Relaxed surfaces of Cr (Im-3m)

Miller indices refer to the conventional cell with roughly a = 3.0 Å. A slab's termination, or an adsorbate's site, needn't be the most stable one. Unless it was free, the lattice is the bulk crystal's, which may come from another functional.

A (110) slab with F added as an adsorbate (Cr40F), relaxed in r2SCAN with the first 24 atoms held:
41
Lattice="5.9229 4.1881 0 -5.9229 4.1881 0 0 0 22.6562" pbc="T T F"
Cr -2.961 2.094 5.889
Cr 0 2.094 5.889
Cr 2.961 2.094 5.889
Cr -4.442 4.188 5.889
Cr -1.481 4.188 5.889
Cr 1.481 4.188 5.889
Cr 4.442 4.188 5.889
Cr 0 6.282 5.889
Cr 0 0 7.98
Cr -1.481 2.094 7.98
Cr 1.481 2.094 7.98
Cr -2.961 4.188 7.98
Cr 0 4.188 7.98
Cr 2.961 4.188 7.98
Cr -1.481 6.282 7.98
Cr 1.481 6.282 7.98
Cr -2.961 2.094 10.078
Cr 0 2.094 10.078
Cr 2.961 2.094 10.078
Cr -4.442 4.188 10.078
Cr -1.481 4.188 10.078
Cr 1.481 4.188 10.078
Cr 4.442 4.188 10.078
Cr 0 6.282 10.078
Cr -1.477 2.087 12.184
Cr 1.477 2.087 12.184
Cr -2.966 4.18 12.181
Cr 0 4.173 12.167
Cr 2.966 4.18 12.181
Cr -1.487 6.28 12.173
Cr 1.487 6.28 12.173
Cr 0 8.372 12.171
Cr 0 6.196 14.232
Cr -2.947 6.27 14.249
Cr 2.947 6.27 14.249
Cr 0 2.158 14.282
Cr -4.49 4.124 14.309
Cr 4.49 4.124 14.309
Cr -1.485 4.156 14.255
Cr 1.485 4.156 14.255
F 0 0.737 15.661

A (110) slab with F added as an adsorbate (Cr40F), relaxed in r2SCAN with the first 24 atoms held:
41
Lattice="5.9229 4.1881 0 -5.9229 4.1881 0 0 0 22.6562" pbc="T T F"
Cr -2.961 2.094 5.889
Cr 0 2.094 5.889
Cr 2.961 2.094 5.889
Cr -4.442 4.188 5.889
Cr -1.481 4.188 5.889
Cr 1.481 4.188 5.889
Cr 4.442 4.188 5.889
Cr 0 6.282 5.889
Cr 0 0 7.98
Cr -1.481 2.094 7.98
Cr 1.481 2.094 7.98
Cr -2.961 4.188 7.98
Cr 0 4.188 7.98
Cr 2.961 4.188 7.98
Cr -1.481 6.282 7.98
Cr 1.481 6.282 7.98
Cr -2.961 2.094 10.078
Cr 0 2.094 10.078
Cr 2.961 2.094 10.078
Cr -4.442 4.188 10.078
Cr -1.481 4.188 10.078
Cr 1.481 4.188 10.078
Cr 4.442 4.188 10.078
Cr 0 6.282 10.078
Cr 0.004 0.006 12.178
Cr -1.476 2.098 12.186
Cr 1.476 2.088 12.178
Cr -2.966 4.184 12.186
Cr -0.005 4.176 12.17
Cr 2.963 4.191 12.174
Cr -1.482 6.28 12.174
Cr 1.486 6.294 12.17
Cr 2.973 2.109 14.243
Cr 1.482 4.208 14.239
Cr 4.431 4.173 14.243
Cr -0.002 6.262 14.239
Cr -2.973 2.114 14.259
Cr 0.053 2.161 14.315
Cr -4.495 4.121 14.315
Cr -1.469 4.168 14.259
F 0.739 1.046 15.784
